Relaxed structures from a DFT study of SiHF3 adsorbed on Si-terminated MnP-type RhSi(011) (axes b < a < c)

They can include metastable forms and reference structures, such as a clean host or a free molecule. Learned potentials proposed many of the starting structures, and made any amorphous part.

A slab (F3HRh48Si49), relaxed in rev-vdW-DF2 with the first 48 atoms held:
101
Lattice="13.2151 0 0 -5.5688 11.9845 0 0 0 25" pbc="T T F"
Si 12.645 1.027 6
Si 5.431 1.414 6
Si 7.949 4.023 6
Si 0.735 4.41 6
Si 3.253 7.019 6
Si 9.255 7.406 6
Si -1.443 10.016 6
Si 4.559 10.403 6
Rh 10.353 0.718 6.726
Rh 1.421 2.201 6.726
Rh 5.657 3.714 6.726
Rh 9.94 5.197 6.726
Rh 0.961 6.71 6.726
Rh 5.244 8.194 6.726
Rh -3.735 9.707 6.726
Rh 0.548 11.19 6.726
Rh 3.475 0.243 6.992
Rh 7.711 1.756 6.992
Rh -1.221 3.239 6.992
Rh 3.015 4.752 6.992
Rh 7.298 6.235 6.992
Rh -1.681 7.748 6.992
Rh 2.602 9.231 6.992
Rh 6.838 10.744 6.992
Si 3.701 2.543 7.718
Si 9.702 2.93 7.718
Si -0.995 5.539 7.718
Si 5.006 5.926 7.718
Si 7.524 8.535 7.718
Si 0.31 8.922 7.718
Si 2.828 11.531 7.718
Si -4.386 11.918 7.718
Si 0.161 2.173 8.795
Si 6.162 2.559 8.795
Si 8.68 5.169 8.795
Si 1.466 5.556 8.795
Si 3.984 8.165 8.795
Si -3.23 8.552 8.795
Si -0.712 11.161 8.795
Si 5.289 11.548 8.795
Rh 6.848 0.35 9.521
Rh 11.084 1.863 9.521
Rh 2.152 3.346 9.521
Rh 6.388 4.859 9.521
Rh -2.544 6.343 9.521
Rh 1.692 7.856 9.521
Rh 5.975 9.339 9.521
Rh -3.004 10.852 9.521
Rh 4.221 1.396 9.732
Rh 8.442 2.92 9.729
Rh -0.472 4.392 9.729
Rh 3.746 5.916 9.731
Rh 8.046 7.388 9.731
Rh -0.95 8.911 9.731
Rh 3.35 10.384 9.731
Rh 7.569 11.906 9.73
Si 9.127 0.708 10.481
Si 1.925 1.084 10.491
Si 4.431 3.705 10.483
Si 10.448 4.082 10.481
Si -0.265 6.701 10.485
Si 5.753 7.077 10.485
Si 8.254 9.697 10.483
Si 1.057 10.072 10.485
Si 5.622 0.474 11.664
Si 11.72 0.807 11.663
Si 0.929 3.473 11.663
Si 7.02 3.803 11.663
Si 9.448 6.468 11.664
Si 2.323 6.8 11.665
Si 4.752 9.465 11.664
Si -2.371 9.793 11.662
Rh 3.322 0.181 12.271
Rh 7.718 1.589 12.261
Rh -1.372 3.178 12.259
Rh 3.026 4.589 12.267
Rh 7.147 6.173 12.267
Rh -1.671 7.582 12.268
Rh 2.451 9.17 12.268
Rh 6.848 10.582 12.268
Rh 0.728 1.184 12.53
Rh 5.028 2.652 12.504
Rh 9.244 4.177 12.505
Rh 0.33 5.648 12.506
Rh 4.549 7.173 12.507
Rh 8.848 8.643 12.505
Rh -0.148 10.168 12.508
Rh 4.153 11.641 12.504
Si 9.942 1.964 13.032
Si 2.731 2.36 13.042
Si 5.252 4.96 13.045
Si -1.973 5.351 13.047
Si 0.555 7.954 13.047
Si 6.545 8.349 13.046
Si -4.137 10.945 13.042
Si 1.849 11.346 13.047
H 0.094 1.254 15.155
F 10.99 1.87 15.948
F -0.323 3.605 15.987
Si -0.656 2.061 16.132
F -0.295 1.624 17.613

A slab (F3HRh48Si49), relaxed in rev-vdW-DF2 with the first 48 atoms held:
101
Lattice="13.2151 0 0 -5.5688 11.9845 0 0 0 25" pbc="T T F"
Si 12.645 1.027 6
Si 5.431 1.414 6
Si 7.949 4.023 6
Si 0.735 4.41 6
Si 3.253 7.019 6
Si 9.255 7.406 6
Si -1.443 10.016 6
Si 4.559 10.403 6
Rh 10.353 0.718 6.726
Rh 1.421 2.201 6.726
Rh 5.657 3.714 6.726
Rh 9.94 5.197 6.726
Rh 0.961 6.71 6.726
Rh 5.244 8.194 6.726
Rh -3.735 9.707 6.726
Rh 0.548 11.19 6.726
Rh 3.475 0.243 6.992
Rh 7.711 1.756 6.992
Rh -1.221 3.239 6.992
Rh 3.015 4.752 6.992
Rh 7.298 6.235 6.992
Rh -1.681 7.748 6.992
Rh 2.602 9.231 6.992
Rh 6.838 10.744 6.992
Si 3.701 2.543 7.718
Si 9.702 2.93 7.718
Si -0.995 5.539 7.718
Si 5.006 5.926 7.718
Si 7.524 8.535 7.718
Si 0.31 8.922 7.718
Si 2.828 11.531 7.718
Si -4.386 11.918 7.718
Si 0.161 2.173 8.795
Si 6.162 2.559 8.795
Si 8.68 5.169 8.795
Si 1.466 5.556 8.795
Si 3.984 8.165 8.795
Si -3.23 8.552 8.795
Si -0.712 11.161 8.795
Si 5.289 11.548 8.795
Rh 6.848 0.35 9.521
Rh 11.084 1.863 9.521
Rh 2.152 3.346 9.521
Rh 6.388 4.859 9.521
Rh -2.544 6.343 9.521
Rh 1.692 7.856 9.521
Rh 5.975 9.339 9.521
Rh -3.004 10.852 9.521
Rh 4.223 1.395 9.731
Rh 8.441 2.918 9.73
Rh -0.474 4.392 9.732
Rh 3.746 5.916 9.729
Rh 8.047 7.388 9.729
Rh -0.95 8.912 9.731
Rh 3.35 10.384 9.731
Rh 7.569 11.907 9.731
Si 9.126 0.709 10.483
Si 1.929 1.084 10.485
Si 4.431 3.704 10.481
Si 10.444 4.08 10.491
Si -0.265 6.702 10.483
Si 5.752 7.079 10.481
Si 8.254 9.697 10.485
Si 1.057 10.073 10.485
Si 5.625 0.476 11.664
Si 11.717 0.805 11.662
Si 0.926 3.47 11.664
Si 7.023 3.803 11.663
Si 9.448 6.468 11.663
Si 2.324 6.8 11.663
Si 4.753 9.464 11.664
Si -2.373 9.796 11.665
Rh 3.324 0.181 12.268
Rh 7.721 1.593 12.268
Rh -1.374 3.177 12.271
Rh 3.022 4.585 12.261
Rh 7.147 6.173 12.259
Rh -1.67 7.585 12.267
Rh 2.451 9.169 12.267
Rh 6.848 10.578 12.268
Rh 0.725 1.18 12.508
Rh 5.025 2.652 12.503
Rh 9.247 4.18 12.53
Rh 0.332 5.648 12.504
Rh 4.548 7.173 12.506
Rh 8.849 8.644 12.506
Rh -0.147 10.169 12.507
Rh 4.152 11.639 12.504
Si 9.951 1.956 13.042
Si 2.722 2.357 13.047
Si 5.246 4.96 13.032
Si -1.965 5.356 13.042
Si 0.557 7.955 13.045
Si 6.546 8.347 13.047
Si -4.141 10.95 13.047
Si 1.849 11.345 13.046
H 8.626 4.274 15.15
F 6.291 4.815 15.95
F 8.145 6.6 16.013
Si 7.855 5.046 16.138
F 8.227 4.599 17.613

A slab (F3HRh48Si49), relaxed in rev-vdW-DF2 with the first 48 atoms held:
101
Lattice="13.2151 0 0 -5.5688 11.9845 0 0 0 25" pbc="T T F"
Si 12.645 1.027 6
Si 5.431 1.414 6
Si 7.949 4.023 6
Si 0.735 4.41 6
Si 3.253 7.019 6
Si 9.255 7.406 6
Si -1.443 10.016 6
Si 4.559 10.403 6
Rh 10.353 0.718 6.726
Rh 1.421 2.201 6.726
Rh 5.657 3.714 6.726
Rh 9.94 5.197 6.726
Rh 0.961 6.71 6.726
Rh 5.244 8.194 6.726
Rh -3.735 9.707 6.726
Rh 0.548 11.19 6.726
Rh 3.475 0.243 6.992
Rh 7.711 1.756 6.992
Rh -1.221 3.239 6.992
Rh 3.015 4.752 6.992
Rh 7.298 6.235 6.992
Rh -1.681 7.748 6.992
Rh 2.602 9.231 6.992
Rh 6.838 10.744 6.992
Si 3.701 2.543 7.718
Si 9.702 2.93 7.718
Si -0.995 5.539 7.718
Si 5.006 5.926 7.718
Si 7.524 8.535 7.718
Si 0.31 8.922 7.718
Si 2.828 11.531 7.718
Si -4.386 11.918 7.718
Si 0.161 2.173 8.795
Si 6.162 2.559 8.795
Si 8.68 5.169 8.795
Si 1.466 5.556 8.795
Si 3.984 8.165 8.795
Si -3.23 8.552 8.795
Si -0.712 11.161 8.795
Si 5.289 11.548 8.795
Rh 6.848 0.35 9.521
Rh 11.084 1.863 9.521
Rh 2.152 3.346 9.521
Rh 6.388 4.859 9.521
Rh -2.544 6.343 9.521
Rh 1.692 7.856 9.521
Rh 5.975 9.339 9.521
Rh -3.004 10.852 9.521
Rh 4.22 1.393 9.726
Rh 8.442 2.921 9.73
Rh -0.475 4.392 9.73
Rh 3.748 5.912 9.734
Rh 8.046 7.389 9.731
Rh -0.95 8.912 9.732
Rh 3.35 10.385 9.729
Rh 7.568 11.908 9.731
Si 9.128 0.71 10.483
Si 1.927 1.087 10.478
Si 4.437 3.689 10.513
Si 10.448 4.082 10.485
Si -0.266 6.7 10.486
Si 5.752 7.078 10.481
Si 8.253 9.698 10.486
Si 1.055 10.075 10.48
Si 5.621 0.49 11.652
Si 11.712 0.81 11.663
Si 0.924 3.48 11.658
Si 7.015 3.807 11.662
Si 9.447 6.474 11.665
Si 2.321 6.795 11.663
Si 4.753 9.473 11.662
Si -2.376 9.798 11.663
Rh 3.324 0.189 12.257
Rh 7.722 1.595 12.265
Rh -1.374 3.181 12.267
Rh 3.028 4.587 12.279
Rh 7.145 6.181 12.267
Rh -1.672 7.588 12.268
Rh 2.448 9.172 12.258
Rh 6.848 10.585 12.27
Rh 0.721 1.181 12.5
Rh 9.241 4.179 12.506
Rh 0.327 5.651 12.512
Rh 4.544 7.184 12.502
Rh 8.849 8.65 12.51
Rh -0.151 10.176 12.503
Rh 4.152 11.645 12.509
Rh 5.033 2.661 12.592
Si 9.947 1.968 13.048
Si 2.701 2.362 13.037
Si 5.246 4.99 13.042
Si -1.977 5.356 13.046
Si 0.554 7.96 13.043
Si 6.544 8.356 13.045
Si 1.849 11.345 13.033
Si -4.14 10.957 13.051
H 5.601 1.881 14.52
Si 5.325 2.361 15.903
F 5.814 3.859 16.096
F 3.776 2.298 16.245
F 6.099 1.454 16.949

A slab (F3HRh48Si49), relaxed in rev-vdW-DF2 with the first 48 atoms held:
101
Lattice="13.2151 0 0 -5.5688 11.9845 0 0 0 25" pbc="T T F"
Si 12.645 1.027 6
Si 5.431 1.414 6
Si 7.949 4.023 6
Si 0.735 4.41 6
Si 3.253 7.019 6
Si 9.255 7.406 6
Si -1.443 10.016 6
Si 4.559 10.403 6
Rh 10.353 0.718 6.726
Rh 1.421 2.201 6.726
Rh 5.657 3.714 6.726
Rh 9.94 5.197 6.726
Rh 0.961 6.71 6.726
Rh 5.244 8.194 6.726
Rh -3.735 9.707 6.726
Rh 0.548 11.19 6.726
Rh 3.475 0.243 6.992
Rh 7.711 1.756 6.992
Rh -1.221 3.239 6.992
Rh 3.015 4.752 6.992
Rh 7.298 6.235 6.992
Rh -1.681 7.748 6.992
Rh 2.602 9.231 6.992
Rh 6.838 10.744 6.992
Si 3.701 2.543 7.718
Si 9.702 2.93 7.718
Si -0.995 5.539 7.718
Si 5.006 5.926 7.718
Si 7.524 8.535 7.718
Si 0.31 8.922 7.718
Si 2.828 11.531 7.718
Si -4.386 11.918 7.718
Si 0.161 2.173 8.795
Si 6.162 2.559 8.795
Si 8.68 5.169 8.795
Si 1.466 5.556 8.795
Si 3.984 8.165 8.795
Si -3.23 8.552 8.795
Si -0.712 11.161 8.795
Si 5.289 11.548 8.795
Rh 6.848 0.35 9.521
Rh 11.084 1.863 9.521
Rh 2.152 3.346 9.521
Rh 6.388 4.859 9.521
Rh -2.544 6.343 9.521
Rh 1.692 7.856 9.521
Rh 5.975 9.339 9.521
Rh -3.004 10.852 9.521
Rh 4.221 1.396 9.732
Rh 8.442 2.92 9.729
Rh -0.472 4.392 9.729
Rh 3.746 5.916 9.731
Rh 8.046 7.388 9.731
Rh -0.95 8.911 9.731
Rh 3.35 10.384 9.731
Rh 7.569 11.906 9.73
Si 9.127 0.708 10.481
Si 1.925 1.084 10.492
Si 4.431 3.705 10.483
Si 10.448 4.082 10.481
Si -0.265 6.701 10.485
Si 5.753 7.077 10.485
Si 8.254 9.697 10.483
Si 1.057 10.072 10.485
Si 5.622 0.474 11.664
Si 11.72 0.807 11.663
Si 0.929 3.472 11.663
Si 7.02 3.803 11.663
Si 9.449 6.468 11.664
Si 2.323 6.8 11.665
Si 4.752 9.465 11.664
Si -2.371 9.793 11.662
Rh 3.322 0.181 12.271
Rh 7.718 1.589 12.261
Rh -1.372 3.177 12.259
Rh 3.026 4.589 12.267
Rh 7.148 6.173 12.267
Rh -1.671 7.582 12.268
Rh 2.451 9.17 12.268
Rh 6.848 10.582 12.268
Rh 0.728 1.184 12.531
Rh 5.028 2.652 12.504
Rh 9.244 4.177 12.506
Rh 0.33 5.648 12.506
Rh 4.549 7.173 12.507
Rh 8.848 8.643 12.504
Rh -0.147 10.168 12.508
Rh 4.153 11.641 12.504
Si 9.942 1.964 13.032
Si 2.732 2.36 13.042
Si 5.253 4.959 13.045
Si -1.973 5.35 13.047
Si 0.555 7.954 13.047
Si 6.545 8.349 13.046
Si -4.137 10.944 13.041
Si 1.849 11.345 13.047
H 0.097 1.22 15.138
F 11.001 1.85 15.942
F -0.298 3.57 15.981
Si -0.642 2.029 16.121
F -0.279 1.582 17.599

A slab (F3HRh48Si49), relaxed in rev-vdW-DF2 with the first 48 atoms held:
101
Lattice="13.2151 0 0 -5.5688 11.9845 0 0 0 25" pbc="T T F"
Si 12.645 1.027 6
Si 5.431 1.414 6
Si 7.949 4.023 6
Si 0.735 4.41 6
Si 3.253 7.019 6
Si 9.255 7.406 6
Si -1.443 10.016 6
Si 4.559 10.403 6
Rh 10.353 0.718 6.726
Rh 1.421 2.201 6.726
Rh 5.657 3.714 6.726
Rh 9.94 5.197 6.726
Rh 0.961 6.71 6.726
Rh 5.244 8.194 6.726
Rh -3.735 9.707 6.726
Rh 0.548 11.19 6.726
Rh 3.475 0.243 6.992
Rh 7.711 1.756 6.992
Rh -1.221 3.239 6.992
Rh 3.015 4.752 6.992
Rh 7.298 6.235 6.992
Rh -1.681 7.748 6.992
Rh 2.602 9.231 6.992
Rh 6.838 10.744 6.992
Si 3.701 2.543 7.718
Si 9.702 2.93 7.718
Si -0.995 5.539 7.718
Si 5.006 5.926 7.718
Si 7.524 8.535 7.718
Si 0.31 8.922 7.718
Si 2.828 11.531 7.718
Si -4.386 11.918 7.718
Si 0.161 2.173 8.795
Si 6.162 2.559 8.795
Si 8.68 5.169 8.795
Si 1.466 5.556 8.795
Si 3.984 8.165 8.795
Si -3.23 8.552 8.795
Si -0.712 11.161 8.795
Si 5.289 11.548 8.795
Rh 6.848 0.35 9.521
Rh 11.084 1.863 9.521
Rh 2.152 3.346 9.521
Rh 6.388 4.859 9.521
Rh -2.544 6.343 9.521
Rh 1.692 7.856 9.521
Rh 5.975 9.339 9.521
Rh -3.004 10.852 9.521
Rh 4.223 1.396 9.731
Rh 8.441 2.919 9.73
Rh -0.473 4.392 9.73
Rh 3.745 5.916 9.731
Rh 8.045 7.387 9.729
Rh -0.95 8.913 9.731
Rh 3.349 10.384 9.73
Rh 7.57 11.906 9.733
Si 9.126 0.708 10.486
Si 1.93 1.085 10.483
Si 4.43 3.705 10.486
Si 10.448 4.081 10.48
Si -0.265 6.702 10.485
Si 5.752 7.077 10.48
Si 8.256 9.691 10.495
Si 1.056 10.074 10.484
Si 5.624 0.479 11.665
Si 11.713 0.804 11.663
Si 0.928 3.476 11.663
Si 7.016 3.803 11.664
Si 9.447 6.476 11.661
Si 2.32 6.8 11.664
Si 4.748 9.468 11.661
Si -2.375 9.796 11.664
Rh 3.323 0.184 12.268
Rh 7.72 1.593 12.267
Rh -1.374 3.176 12.261
Rh 3.024 4.59 12.269
Rh 7.148 6.176 12.262
Rh -1.671 7.586 12.268
Rh 2.449 9.17 12.266
Rh 6.848 10.579 12.273
Rh 0.723 1.185 12.504
Rh 5.025 2.655 12.509
Rh 9.242 4.177 12.499
Rh 0.329 5.65 12.509
Rh 4.546 7.171 12.501
Rh 8.85 8.649 12.539
Rh -0.149 10.17 12.506
Rh 4.151 11.642 12.509
Si 9.946 1.965 13.046
Si 2.721 2.36 13.044
Si 5.252 4.962 13.05
Si -1.973 5.349 13.033
Si 0.554 7.957 13.048
Si 6.534 8.35 13.038
Si -4.144 10.964 13.043
Si 1.847 11.346 13.046
H 9.4 8.186 15
F 9.84 5.862 15.882
Si 9.117 7.259 16.113
F 7.559 6.995 16.253
F -3.575 7.851 17.488
